Relaxed structures from a DFT study of C in place of N at the 180° domain wall on (11-20) in wurtzite AlN

They can include metastable forms and reference structures, such as a clean host or a free molecule. Learned potentials proposed many of the starting structures, and made any amorphous part.

The defect with the wall at one place (Al120CN119, charge -1), relaxed in r2SCAN+rVV10:
240
Lattice="9.9454 0 0 0 10.7515 0 -0.0003 2.6871 23.3518" pbc="T T T"
N 2.794 2.967 0.814
Al 4.709 2.98 0.821
N 7.766 2.967 0.813
Al 9.681 2.981 0.819
N 0.307 4.744 0.813
Al 2.223 4.731 0.821
N 5.28 4.744 0.815
Al 7.195 4.731 0.821
N 2.794 8.343 0.815
N 7.766 8.343 0.815
Al 4.709 8.356 0.822
Al 9.681 8.356 0.821
N 0.307 10.119 0.816
Al 2.223 10.106 0.823
N 5.28 10.119 0.816
Al 7.195 10.106 0.822
N 2.803 0.275 2.346
Al 4.694 0.274 2.345
N 7.775 0.275 2.346
Al 9.666 0.274 2.344
N 0.317 2.06 2.341
Al 2.207 2.061 2.342
N 5.289 2.059 2.345
Al 7.179 2.061 2.342
Al 4.693 5.65 2.344
N 2.803 5.651 2.344
N 7.775 5.651 2.345
Al 9.666 5.651 2.341
N 0.316 7.436 2.345
Al 2.207 7.437 2.343
N 5.289 7.435 2.346
Al 7.18 7.437 2.344
N 2.797 2.959 3.89
Al 4.694 2.959 3.901
N 7.769 2.959 3.89
Al 9.666 2.961 3.893
N 0.31 4.753 3.888
Al 2.208 4.75 3.898
N 5.283 4.751 3.893
Al 7.181 4.751 3.899
N 2.797 8.334 3.893
Al 4.695 8.335 3.901
N 7.77 8.335 3.894
Al 9.667 8.337 3.899
N 0.31 10.128 3.893
Al 2.208 10.126 3.901
N 5.284 10.127 3.894
Al 7.181 10.127 3.902
N 0.31 2.063 5.43
Al 2.207 2.063 5.447
N 5.282 2.061 5.444
Al 7.179 2.063 5.448
N 2.797 5.647 5.442
N 7.768 5.649 5.443
Al 9.666 5.648 5.445
N 0.31 7.44 5.442
N 5.283 7.438 5.446
N 2.797 11.022 5.444
N 7.769 11.023 5.446
Al 4.694 5.645 5.452
Al 2.208 7.439 5.45
Al 7.181 7.44 5.452
Al 4.695 11.021 5.453
Al 9.668 11.024 5.452
N 2.798 2.957 6.988
Al 4.693 2.956 7.005
N 7.764 2.958 6.988
Al 9.662 2.958 6.986
Al 2.206 4.746 6.998
N 5.282 4.749 6.997
Al 7.178 4.748 7.001
N 0.308 4.752 6.984
N 2.797 8.334 6.995
Al 4.695 8.335 7.004
N 7.769 8.336 6.997
Al 9.667 8.341 6.999
N 0.308 10.129 6.995
Al 2.204 10.126 7.002
N 5.285 10.126 6.997
Al 7.184 10.129 7.009
N 0.314 2.062 8.505
N 5.282 2.055 8.548
N 2.803 5.647 8.538
N 7.768 5.654 8.541
Al 9.659 5.652 8.543
N 0.314 7.432 8.533
N 5.29 7.431 8.546
N 2.801 11.022 8.543
Al 2.197 2.059 8.552
Al 7.176 2.062 8.561
Al 4.691 5.644 8.561
Al 2.203 7.428 8.552
Al 7.179 7.438 8.559
Al 4.69 11.024 8.56
N 7.775 11.023 8.556
Al 9.671 11.029 8.575
N 2.792 2.973 10.059
Al 4.695 2.969 10.096
N 7.744 2.974 10.062
Al 9.691 2.983 10.067
Al 2.21 4.728 10.071
N 5.271 4.743 10.086
Al 7.19 4.724 10.076
N 0.303 4.771 10.054
N 2.8 8.316 10.075
Al 4.709 8.347 10.081
N 7.764 8.34 10.085
Al 9.684 8.339 10.075
N 0.33 10.079 10.064
Al 2.234 10.084 10.075
N 5.27 10.111 10.079
Al 7.187 10.111 10.095
Al 2.774 2.044 11.712
Al 7.936 2.034 11.722
N 4.751 2.051 11.725
C 9.877 2.058 11.7
Al 0.402 5.643 11.721
N 2.323 5.641 11.717
N 7.299 5.65 11.715
Al 5.385 5.662 11.723
Al 2.895 7.404 11.72
N 4.813 7.427 11.718
Al 7.874 7.411 11.723
N 9.787 7.417 11.714
Al 0.433 11.014 11.719
N 2.373 10.971 11.706
N 7.259 11.029 11.724
Al 5.348 11.051 11.723
Al 5.378 2.951 13.233
Al 7.887 4.732 13.242
Al 0.427 8.318 13.246
Al 5.403 8.333 13.244
Al 2.92 10.108 13.246
Al 7.888 10.127 13.231
Al 0.438 2.965 13.262
N 2.345 2.979 13.297
N 7.263 2.96 13.252
Al 2.917 4.747 13.252
N 4.805 4.753 13.254
N 9.775 4.769 13.278
N 2.32 8.319 13.255
N 7.292 8.331 13.251
N 4.807 10.111 13.264
N 9.777 10.085 13.26
Al 2.918 2.059 14.809
N 4.812 2.055 14.813
Al 7.886 2.066 14.789
N 9.78 2.066 14.84
Al 0.427 5.649 14.811
N 2.326 5.649 14.814
Al 5.401 5.642 14.799
N 7.295 5.644 14.805
Al 2.915 7.434 14.804
N 4.812 7.436 14.806
Al 7.886 7.434 14.798
N 9.782 7.436 14.815
Al 0.419 11.027 14.786
N 2.321 11.017 14.801
Al 5.404 11.02 14.799
N 7.301 11.018 14.802
Al 5.401 2.955 16.349
Al 7.886 4.748 16.348
Al 0.426 8.338 16.35
Al 5.4 8.334 16.349
Al 2.91 10.128 16.346
Al 7.889 10.128 16.345
Al 0.427 2.957 16.363
N 2.326 2.957 16.37
N 7.296 2.958 16.359
Al 2.913 4.747 16.352
N 4.811 4.748 16.358
N 9.784 4.75 16.368
N 2.325 8.335 16.358
N 7.297 8.335 16.356
N 4.81 10.124 16.358
N 9.785 10.127 16.358
Al 2.914 2.062 17.908
N 4.812 2.061 17.911
Al 7.886 2.063 17.901
N 9.782 2.062 17.922
Al 0.427 5.648 17.907
N 2.325 5.647 17.911
Al 5.399 5.645 17.901
N 7.297 5.647 17.908
Al 2.913 7.439 17.902
N 4.811 7.437 17.907
Al 7.886 7.439 17.901
N 9.784 7.439 17.91
Al 0.426 11.023 17.901
N 2.325 11.022 17.909
Al 5.399 11.021 17.901
N 7.297 11.022 17.906
Al 0.426 2.96 19.459
N 2.324 2.958 19.465
Al 5.399 2.958 19.453
N 7.296 2.958 19.461
Al 2.913 4.75 19.454
Al 7.885 4.75 19.452
N 4.81 4.75 19.459
N 9.783 4.752 19.463
Al 0.426 8.336 19.453
N 2.324 8.334 19.46
Al 5.399 8.334 19.451
N 7.296 8.334 19.458
Al 2.912 10.126 19.452
N 4.81 10.126 19.459
Al 7.886 10.126 19.45
N 9.783 10.127 19.46
Al 0.427 5.65 21.011
Al 5.4 5.649 21.009
N 2.318 5.651 21.008
N 7.29 5.651 21.007
Al 2.914 7.436 21.009
N 4.804 7.434 21.007
Al 7.886 7.436 21.008
N 9.777 7.435 21.007
Al 0.427 11.025 21.009
N 2.318 11.026 21.007
Al 5.4 11.024 21.009
N 7.291 11.026 21.006
Al 2.914 12.811 21.012
N 4.805 12.81 21.009
Al 7.887 12.812 21.01
N 9.777 12.81 21.012
Al 0.412 2.98 22.534
N 2.328 2.966 22.54
Al 5.385 2.979 22.532
N 7.3 2.966 22.539
Al 2.899 4.73 22.531
N 4.814 4.743 22.538
Al 7.871 4.73 22.53
N 9.786 4.743 22.538
N 2.328 8.342 22.537
N 7.3 8.342 22.537
Al 0.412 8.356 22.53
Al 5.385 8.355 22.531
Al 2.899 10.106 22.531
N 4.814 10.119 22.538
Al 7.871 10.106 22.531
N 9.786 10.119 22.538

The defect with the wall at one place (Al120CN119, charge -1), relaxed in r2SCAN+rVV10:
240
Lattice="9.9454 0 0 0 10.7515 0 -0.0003 2.6871 23.3518" pbc="T T T"
N 2.8 2.967 0.817
Al 4.715 2.98 0.824
N 7.772 2.967 0.816
Al 9.688 2.981 0.823
N 0.314 4.744 0.816
Al 2.229 4.731 0.824
N 5.286 4.744 0.817
Al 7.201 4.731 0.823
N 2.8 8.342 0.818
N 7.773 8.343 0.817
Al 4.715 8.356 0.824
Al 9.688 8.356 0.824
N 0.314 10.119 0.819
Al 2.229 10.106 0.826
N 5.286 10.119 0.818
Al 7.201 10.106 0.825
N 2.809 0.275 2.35
Al 4.7 0.274 2.347
N 7.782 0.275 2.348
Al 9.673 0.274 2.347
N 0.323 2.06 2.344
Al 2.214 2.061 2.346
N 5.295 2.059 2.347
Al 7.186 2.061 2.344
Al 4.7 5.649 2.346
N 2.809 5.651 2.348
N 7.782 5.651 2.346
Al 9.673 5.651 2.344
N 0.323 7.436 2.348
Al 2.214 7.437 2.347
N 5.296 7.435 2.349
Al 7.186 7.437 2.346
N 2.804 2.959 3.895
Al 4.701 2.959 3.902
N 7.776 2.959 3.891
Al 9.674 2.96 3.897
N 0.317 4.753 3.892
Al 2.215 4.75 3.903
N 5.29 4.751 3.895
Al 7.188 4.75 3.901
N 2.804 8.334 3.897
Al 4.701 8.335 3.904
N 7.776 8.334 3.896
Al 9.674 8.336 3.903
N 0.317 10.127 3.896
Al 2.215 10.127 3.905
N 5.29 10.126 3.896
Al 7.188 10.126 3.904
N 0.318 2.062 5.433
N 5.289 2.061 5.444
Al 7.186 2.062 5.447
N 2.804 5.647 5.447
N 7.775 5.648 5.444
Al 9.674 5.648 5.449
N 0.317 7.44 5.445
N 5.29 7.437 5.448
N 2.803 11.022 5.449
N 7.776 11.022 5.447
Al 2.214 2.063 5.454
Al 4.701 5.645 5.454
Al 2.215 7.439 5.455
Al 7.188 7.439 5.453
Al 4.701 11.021 5.454
Al 9.675 11.024 5.455
N 2.804 2.959 6.997
Al 4.699 2.955 7.007
N 7.774 2.958 6.985
Al 9.673 2.957 6.992
Al 2.214 4.748 7.007
N 5.29 4.748 6.997
Al 7.187 4.747 7.003
N 0.316 4.751 6.987
N 2.803 8.335 7
Al 4.701 8.334 7.007
N 7.775 8.335 6.997
Al 9.674 8.338 7.005
N 0.315 10.127 6.998
Al 2.211 10.128 7.011
N 5.29 10.124 6.997
Al 7.19 10.128 7.009
N 0.321 2.066 8.515
N 5.288 2.055 8.542
Al 7.183 2.06 8.546
N 7.775 5.649 8.541
Al 9.674 5.649 8.544
N 0.318 7.436 8.54
N 5.288 7.436 8.55
Al 2.214 2.066 8.567
N 2.805 5.644 8.551
Al 4.699 5.643 8.556
Al 2.214 7.434 8.557
Al 7.186 7.434 8.552
N 2.8 11.019 8.554
Al 4.696 11.02 8.556
N 7.779 11.017 8.555
Al 9.682 11.027 8.57
N 2.837 2.96 10.103
Al 4.723 2.951 10.123
N 7.756 2.979 10.059
Al 9.662 2.965 10.093
Al 2.213 4.732 10.114
Al 7.184 4.747 10.103
N 0.325 4.77 10.077
N 5.295 4.753 10.101
N 2.809 8.331 10.105
Al 4.697 8.333 10.112
N 7.78 8.319 10.101
Al 9.673 8.318 10.109
N 0.323 10.085 10.095
Al 2.212 10.127 10.124
N 5.294 10.111 10.091
Al 7.18 10.108 10.11
Al 2.165 2.034 11.634
Al 7.327 2.044 11.643
N 5.35 2.051 11.63
N 2.801 5.649 11.641
N 7.777 5.64 11.639
Al 9.698 5.643 11.634
Al 4.715 5.662 11.632
N 0.313 7.417 11.642
Al 2.227 7.411 11.633
N 5.287 7.427 11.637
Al 7.205 7.404 11.635
N 2.842 11.029 11.631
N 7.727 10.97 11.649
Al 9.667 11.014 11.636
Al 4.752 11.051 11.633
C 0.223 2.058 11.655
Al 0.409 2.983 13.289
N 2.357 2.974 13.293
Al 5.406 2.969 13.259
N 7.309 2.972 13.296
Al 2.91 4.723 13.279
N 4.829 4.743 13.269
Al 7.889 4.728 13.284
N 9.796 4.771 13.301
Al 0.416 8.339 13.28
N 2.336 8.34 13.271
Al 5.391 8.347 13.275
N 7.301 8.316 13.28
Al 2.913 10.111 13.261
N 4.83 10.111 13.277
Al 7.866 10.083 13.281
N 9.77 10.079 13.291
Al 2.924 2.062 14.794
N 4.818 2.055 14.807
Al 7.903 2.058 14.804
N 9.786 2.062 14.85
Al 5.409 5.643 14.795
N 7.297 5.647 14.817
Al 0.441 5.652 14.812
N 2.332 5.654 14.814
Al 2.921 7.438 14.796
N 4.811 7.431 14.809
Al 7.897 7.427 14.804
N 9.787 7.432 14.823
Al 0.429 11.029 14.78
N 2.325 11.023 14.8
Al 5.411 11.024 14.796
N 7.299 11.021 14.812
Al 2.916 10.129 16.347
Al 0.438 2.958 16.369
N 2.336 2.957 16.368
Al 5.407 2.955 16.35
N 7.302 2.956 16.367
Al 2.921 4.748 16.354
N 4.818 4.749 16.358
Al 7.894 4.745 16.357
N 9.792 4.751 16.371
Al 0.433 8.34 16.356
N 2.332 8.335 16.359
Al 5.405 8.335 16.352
N 7.303 8.333 16.36
N 4.815 10.125 16.358
Al 7.896 10.126 16.353
N 9.792 10.129 16.36
Al 2.921 2.063 17.907
N 4.818 2.061 17.912
Al 7.893 2.062 17.908
N 9.79 2.062 17.926
Al 0.434 5.648 17.91
N 2.332 5.648 17.912
Al 5.406 5.644 17.903
N 7.303 5.647 17.913
Al 2.919 7.44 17.903
N 4.817 7.437 17.909
Al 7.892 7.438 17.905
N 9.79 7.44 17.913
Al 0.433 11.024 17.904
N 2.331 11.022 17.909
Al 5.405 11.021 17.902
N 7.303 11.021 17.911
Al 0.434 2.96 19.462
N 2.332 2.958 19.466
Al 5.406 2.958 19.455
N 7.303 2.958 19.465
Al 7.892 4.75 19.456
Al 2.92 4.75 19.456
N 4.817 4.751 19.461
N 9.79 4.752 19.466
Al 0.433 8.336 19.456
N 2.331 8.334 19.462
Al 5.405 8.335 19.454
N 7.303 8.334 19.462
Al 2.919 10.126 19.453
N 4.816 10.126 19.461
Al 7.892 10.126 19.455
N 9.79 10.127 19.463
Al 5.407 5.649 21.011
Al 0.434 5.65 21.014
N 2.325 5.651 21.01
N 7.297 5.651 21.01
Al 2.921 7.436 21.012
N 4.811 7.435 21.009
Al 7.893 7.436 21.012
N 9.784 7.435 21.011
Al 0.434 11.025 21.012
N 2.325 11.026 21.009
Al 5.407 11.024 21.011
N 7.297 11.026 21.01
Al 2.921 12.812 21.014
N 4.811 12.81 21.01
Al 7.893 12.812 21.014
N 9.784 12.81 21.015
Al 0.419 2.98 22.537
N 2.334 2.966 22.543
Al 5.391 2.979 22.534
N 7.306 2.966 22.542
Al 2.905 4.73 22.534
N 4.82 4.743 22.54
Al 7.878 4.73 22.534
N 9.793 4.743 22.541
N 2.334 8.342 22.54
N 7.306 8.342 22.54
Al 0.419 8.356 22.534
Al 5.391 8.355 22.533
Al 2.905 10.106 22.534
N 4.82 10.119 22.54
Al 7.878 10.106 22.534
N 9.793 10.119 22.541

The defect with the wall at one place (Al120CN119, charge -1), relaxed in r2SCAN+rVV10:
240
Lattice="9.9454 0 0 0 10.7515 0 -0.0003 2.6871 23.3518" pbc="T T T"
N 2.8 2.968 0.817
Al 4.715 2.98 0.824
N 7.772 2.968 0.816
Al 9.687 2.981 0.822
N 0.314 4.744 0.816
Al 2.229 4.731 0.823
N 5.286 4.744 0.817
Al 7.201 4.731 0.823
N 2.8 8.343 0.817
N 7.773 8.343 0.817
Al 4.715 8.355 0.824
Al 9.688 8.356 0.824
N 0.314 10.12 0.818
Al 2.229 10.107 0.825
N 5.286 10.119 0.818
Al 7.201 10.107 0.825
N 2.81 0.275 2.349
Al 4.701 0.274 2.347
N 7.783 0.275 2.348
Al 9.674 0.274 2.347
N 0.324 2.06 2.344
Al 2.215 2.061 2.346
N 5.296 2.059 2.347
Al 7.187 2.061 2.344
Al 4.701 5.65 2.346
N 2.81 5.651 2.348
N 7.783 5.652 2.347
Al 9.674 5.651 2.344
N 0.324 7.436 2.347
Al 2.215 7.437 2.346
N 5.296 7.435 2.348
Al 7.187 7.437 2.346
N 2.806 2.959 3.895
Al 4.703 2.959 3.903
N 7.778 2.959 3.892
Al 9.676 2.96 3.898
N 0.32 4.753 3.892
Al 2.217 4.75 3.903
N 5.292 4.751 3.896
Al 7.19 4.751 3.902
N 2.806 8.335 3.897
Al 4.703 8.335 3.904
N 7.778 8.335 3.896
Al 9.676 8.337 3.903
N 0.319 10.128 3.896
Al 2.217 10.127 3.905
N 5.292 10.127 3.897
Al 7.19 10.126 3.904
N 0.321 2.063 5.434
N 5.293 2.061 5.444
Al 7.19 2.063 5.449
N 2.807 5.648 5.447
N 7.779 5.648 5.444
Al 9.677 5.648 5.449
N 0.32 7.44 5.445
N 5.293 7.438 5.448
N 2.807 11.022 5.449
N 7.779 11.023 5.447
Al 2.218 2.063 5.454
Al 4.704 5.645 5.455
Al 2.218 7.439 5.455
Al 7.191 7.439 5.453
Al 4.705 11.022 5.455
Al 9.678 11.024 5.455
N 2.809 2.958 6.996
Al 4.704 2.955 7.007
N 7.78 2.958 6.987
Al 9.679 2.958 6.994
Al 2.219 4.748 7.006
N 5.294 4.748 6.998
Al 7.192 4.748 7.003
N 0.321 4.751 6.987
N 2.807 8.335 7
Al 4.704 8.334 7.007
N 7.779 8.335 6.997
Al 9.678 8.338 7.005
N 0.32 10.127 6.998
Al 2.216 10.128 7.011
N 5.295 10.124 6.998
Al 7.194 10.128 7.009
N 0.325 2.066 8.517
N 5.3 2.054 8.542
N 2.81 5.646 8.549
N 7.78 5.648 8.542
Al 9.679 5.646 8.547
N 0.322 7.434 8.539
N 5.293 7.436 8.549
Al 2.22 2.067 8.569
Al 7.195 2.061 8.551
Al 4.704 5.643 8.559
Al 2.218 7.435 8.559
Al 7.191 7.435 8.554
N 2.808 11.02 8.555
Al 4.705 11.02 8.56
N 7.786 11.018 8.553
Al 9.689 11.026 8.572
N 2.851 2.962 10.094
Al 4.734 2.953 10.111
N 7.758 2.971 10.077
Al 9.678 2.955 10.106
Al 2.219 4.734 10.106
Al 7.193 4.75 10.102
N 0.324 4.771 10.081
N 5.298 4.76 10.106
N 2.809 8.326 10.107
Al 4.704 8.332 10.107
N 7.78 8.317 10.103
Al 9.68 8.316 10.104
N 0.324 10.087 10.096
Al 2.218 10.127 10.12
N 5.3 10.117 10.097
Al 7.195 10.113 10.106
C 0.306 2.053 11.661
Al 2.207 2.058 11.666
N 5.342 2.054 11.656
Al 7.261 2.053 11.663
N 2.808 5.644 11.659
Al 4.698 5.645 11.664
N 7.788 5.641 11.658
Al 9.683 5.624 11.662
N 0.323 7.418 11.658
Al 2.213 7.428 11.663
N 5.298 7.432 11.658
Al 7.191 7.425 11.663
N 2.854 11.009 11.659
Al 4.731 11.025 11.664
N 7.762 10.982 11.66
Al 9.674 11.012 11.666
N 2.856 2.978 13.195
Al 4.755 2.975 13.182
N 7.734 2.972 13.231
Al 9.677 2.974 13.193
Al 2.223 4.714 13.186
Al 7.203 4.732 13.191
N 0.306 4.76 13.22
N 5.293 4.755 13.193
N 2.802 8.335 13.192
N 7.77 8.322 13.198
Al 9.689 8.332 13.188
Al 4.714 8.352 13.183
N 0.315 10.077 13.206
Al 2.226 10.107 13.174
N 5.292 10.108 13.202
Al 7.204 10.09 13.189
Al 2.915 2.048 14.813
N 4.833 2.049 14.834
Al 7.867 2.042 14.84
Al 0.419 5.667 14.837
N 2.335 5.654 14.83
Al 5.386 5.666 14.826
N 7.3 5.654 14.837
Al 2.902 7.416 14.824
N 4.817 7.431 14.828
Al 7.875 7.412 14.834
N 9.786 7.425 14.84
Al 0.41 11.049 14.81
N 2.331 11.036 14.819
Al 5.394 11.037 14.827
N 7.306 11.021 14.83
N 9.769 2.055 14.863
Al 2.917 4.746 16.347
Al 0.431 8.341 16.348
Al 5.402 8.337 16.348
Al 2.913 10.129 16.34
Al 7.895 10.123 16.349
Al 0.43 2.958 16.357
N 2.324 2.961 16.358
Al 5.404 2.959 16.353
N 7.29 2.963 16.377
N 4.807 4.746 16.362
Al 7.89 4.745 16.353
N 9.781 4.747 16.371
N 2.322 8.34 16.358
N 7.293 8.338 16.364
N 4.805 10.121 16.361
N 9.784 10.124 16.36
Al 2.913 2.062 17.904
N 4.811 2.062 17.914
Al 7.889 2.062 17.912
N 9.786 2.063 17.922
Al 0.428 5.648 17.909
N 2.326 5.647 17.91
Al 5.401 5.646 17.905
N 7.298 5.647 17.913
Al 2.914 7.439 17.903
N 4.812 7.438 17.909
Al 7.888 7.438 17.907
N 9.786 7.441 17.911
Al 0.428 11.024 17.903
N 2.326 11.022 17.907
Al 5.4 11.022 17.904
N 7.299 11.021 17.911
Al 0.429 2.96 19.46
N 2.327 2.959 19.462
Al 5.401 2.959 19.456
N 7.298 2.959 19.467
Al 2.915 4.751 19.454
N 4.813 4.751 19.462
Al 7.887 4.75 19.456
N 9.785 4.752 19.465
Al 0.428 8.336 19.454
N 2.326 8.335 19.46
Al 5.401 8.335 19.453
N 7.298 8.335 19.462
Al 2.914 10.127 19.451
N 4.812 10.127 19.461
Al 7.888 10.126 19.454
N 9.785 10.127 19.462
Al 5.404 5.649 21.012
Al 0.431 5.65 21.013
N 2.322 5.651 21.009
N 7.294 5.651 21.011
Al 2.917 7.437 21.011
N 4.808 7.435 21.009
Al 7.89 7.436 21.012
N 9.781 7.436 21.01
Al 0.431 11.025 21.011
N 2.322 11.026 21.008
Al 5.404 11.025 21.012
N 7.294 11.026 21.01
Al 2.917 12.812 21.012
N 4.808 12.81 21.011
Al 7.89 12.812 21.015
N 9.781 12.811 21.014
Al 0.417 2.98 22.536
N 2.332 2.967 22.541
Al 5.389 2.979 22.535
N 7.304 2.967 22.542
Al 2.903 4.731 22.534
N 4.818 4.743 22.54
Al 7.876 4.73 22.534
N 9.791 4.743 22.54
N 2.332 8.343 22.539
N 7.304 8.343 22.54
Al 0.417 8.356 22.533
Al 5.389 8.355 22.533
Al 2.903 10.107 22.533
N 4.818 10.119 22.54
Al 7.876 10.106 22.534
N 9.791 10.119 22.54

The defect with the wall at one place (Al120CN119, charge -1), relaxed in r2SCAN+rVV10:
240
Lattice="9.9454 0 0 0 10.7515 0 -0.0003 2.6871 23.3518" pbc="T T T"
N 2.8 2.968 0.817
Al 4.714 2.98 0.824
N 7.772 2.968 0.816
Al 9.687 2.981 0.822
N 0.313 4.744 0.816
Al 2.228 4.731 0.824
N 5.286 4.744 0.817
Al 7.2 4.731 0.823
N 2.8 8.343 0.818
N 7.772 8.343 0.817
Al 4.714 8.355 0.824
Al 9.687 8.356 0.824
N 0.313 10.119 0.819
Al 2.228 10.107 0.825
N 5.285 10.119 0.818
Al 7.2 10.107 0.825
N 2.81 0.275 2.349
Al 4.701 0.274 2.347
N 7.783 0.275 2.348
Al 9.674 0.274 2.347
N 0.324 2.06 2.343
Al 2.215 2.061 2.346
N 5.296 2.059 2.347
Al 7.187 2.061 2.344
Al 4.701 5.65 2.346
N 2.81 5.651 2.348
N 7.783 5.652 2.346
Al 9.673 5.651 2.344
N 0.324 7.436 2.347
Al 2.215 7.437 2.347
N 5.296 7.435 2.348
Al 7.187 7.437 2.346
N 2.807 2.959 3.895
Al 4.703 2.959 3.903
N 7.779 2.959 3.891
Al 9.677 2.961 3.897
N 0.32 4.753 3.892
Al 2.218 4.75 3.903
N 5.292 4.752 3.896
Al 7.19 4.751 3.902
N 2.806 8.335 3.897
Al 4.704 8.335 3.904
N 7.779 8.335 3.895
Al 9.677 8.337 3.903
N 0.32 10.128 3.895
Al 2.217 10.127 3.905
N 5.293 10.127 3.896
Al 7.191 10.127 3.904
N 0.322 2.063 5.434
N 5.293 2.062 5.444
Al 7.191 2.063 5.449
N 2.808 5.648 5.447
N 7.779 5.648 5.444
Al 9.678 5.648 5.449
N 0.321 7.44 5.445
N 5.293 7.438 5.448
N 2.807 11.022 5.449
N 7.78 11.023 5.447
Al 2.219 2.063 5.454
Al 4.705 5.645 5.455
Al 2.219 7.439 5.455
Al 7.192 7.439 5.453
Al 4.705 11.022 5.455
Al 9.679 11.024 5.455
N 2.811 2.958 6.996
Al 4.705 2.955 7.007
N 7.781 2.959 6.987
Al 9.68 2.958 6.993
Al 2.22 4.748 7.006
N 5.295 4.748 6.998
Al 7.193 4.748 7.003
N 0.323 4.751 6.987
N 2.808 8.335 7
Al 4.705 8.334 7.007
N 7.78 8.335 6.997
Al 9.68 8.338 7.005
N 0.321 10.127 6.997
Al 2.217 10.128 7.011
N 5.296 10.125 6.998
Al 7.196 10.128 7.009
N 0.327 2.066 8.516
N 5.301 2.054 8.542
Al 7.196 2.061 8.55
N 2.812 5.645 8.549
N 7.781 5.649 8.542
Al 9.681 5.647 8.547
N 0.324 7.434 8.54
N 5.295 7.436 8.55
Al 2.221 2.067 8.568
Al 4.706 5.643 8.559
Al 2.22 7.434 8.559
Al 7.192 7.435 8.554
N 2.809 11.02 8.555
Al 4.705 11.02 8.559
N 7.788 11.019 8.553
Al 9.691 11.026 8.571
N 2.854 2.962 10.095
Al 4.738 2.953 10.114
N 7.76 2.972 10.074
Al 9.679 2.955 10.104
Al 2.221 4.734 10.109
N 0.326 4.771 10.081
N 5.301 4.759 10.105
Al 7.196 4.752 10.104
N 2.811 8.325 10.107
Al 4.707 8.331 10.11
N 7.782 8.318 10.102
Al 9.682 8.315 10.106
N 0.326 10.086 10.094
Al 2.221 10.127 10.122
N 5.301 10.116 10.096
Al 7.197 10.114 10.107
C 0.302 2.057 11.662
Al 2.209 2.058 11.659
N 5.339 2.06 11.662
Al 7.269 2.058 11.659
N 2.808 5.638 11.662
Al 4.705 5.643 11.659
N 7.787 5.638 11.662
Al 9.69 5.622 11.659
N 0.321 7.423 11.661
Al 2.217 7.429 11.659
N 5.297 7.437 11.662
Al 7.197 7.428 11.659
N 2.853 11.003 11.661
Al 4.736 11.023 11.659
N 7.758 10.979 11.661
Al 9.677 11.011 11.658
N 2.853 2.965 13.227
Al 4.731 2.955 13.212
N 7.762 2.975 13.245
Al 9.672 2.958 13.22
Al 2.216 4.732 13.217
Al 7.191 4.748 13.221
N 0.328 4.766 13.239
N 5.303 4.755 13.213
N 2.812 8.33 13.213
Al 4.701 8.334 13.215
N 7.784 8.322 13.216
Al 9.677 8.318 13.218
N 0.328 10.083 13.225
Al 2.215 10.125 13.203
N 5.302 10.113 13.223
Al 7.19 10.111 13.217
Al 2.221 2.047 14.727
Al 7.204 2.039 14.744
N 2.803 5.655 14.749
Al 4.714 5.664 14.735
Al 9.687 5.666 14.748
Al 2.225 7.415 14.736
N 5.285 7.429 14.75
Al 7.199 7.415 14.741
N 2.796 11.029 14.745
Al 4.71 11.041 14.734
N 7.777 11.025 14.745
Al 9.696 11.044 14.723
N 5.292 2.046 14.757
N 0.308 2.058 14.785
N 7.77 5.655 14.758
N 0.312 7.426 14.76
Al 0.419 2.978 16.392
N 2.335 2.968 16.385
Al 5.386 2.975 16.379
N 7.3 2.965 16.39
Al 2.903 4.73 16.377
N 4.819 4.742 16.38
Al 7.873 4.726 16.382
N 9.786 4.742 16.392
N 2.331 8.343 16.379
N 7.301 8.344 16.381
Al 0.416 8.358 16.379
Al 5.386 8.356 16.377
Al 2.896 10.109 16.374
N 4.812 10.118 16.38
Al 7.88 10.107 16.374
N 9.791 10.12 16.38
Al 2.916 2.061 17.901
Al 7.889 2.06 17.905
Al 5.402 5.648 17.9
Al 0.429 5.65 17.904
N 2.321 5.651 17.912
N 7.292 5.651 17.914
Al 2.915 7.437 17.899
N 4.806 7.434 17.911
Al 7.888 7.437 17.9
N 9.779 7.436 17.913
Al 0.428 11.026 17.9
N 2.319 11.027 17.911
Al 5.401 11.024 17.899
N 7.293 11.025 17.91
N 4.806 12.809 17.915
N 9.778 12.81 17.925
Al 0.427 2.961 19.462
N 2.325 2.958 19.464
Al 5.4 2.959 19.457
N 7.297 2.958 19.465
Al 2.913 4.75 19.455
Al 7.886 4.75 19.457
N 4.811 4.752 19.461
N 9.784 4.753 19.464
Al 0.427 8.337 19.456
N 2.325 8.334 19.46
Al 5.4 8.335 19.455
N 7.297 8.334 19.461
Al 2.913 10.126 19.454
N 4.811 10.127 19.46
Al 7.886 10.125 19.455
N 9.784 10.128 19.462
Al 0.43 5.65 21.012
Al 5.402 5.649 21.011
N 2.321 5.651 21.01
N 7.293 5.651 21.01
Al 2.916 7.437 21.01
N 4.806 7.435 21.009
Al 7.888 7.437 21.011
N 9.779 7.436 21.01
Al 0.429 11.025 21.011
N 2.32 11.026 21.009
Al 5.402 11.024 21.011
N 7.293 11.026 21.009
Al 2.916 12.812 21.012
N 4.806 12.81 21.011
Al 7.888 12.812 21.013
N 9.779 12.81 21.014
Al 0.416 2.98 22.536
N 2.331 2.967 22.542
Al 5.388 2.979 22.535
N 7.303 2.967 22.542
Al 2.902 4.731 22.534
N 4.817 4.743 22.54
Al 7.875 4.73 22.533
N 9.79 4.743 22.54
N 2.331 8.343 22.54
N 7.303 8.343 22.54
Al 0.416 8.356 22.533
Al 5.388 8.355 22.533
Al 2.902 10.106 22.534
N 4.817 10.119 22.54
Al 7.875 10.106 22.533
N 9.79 10.119 22.54
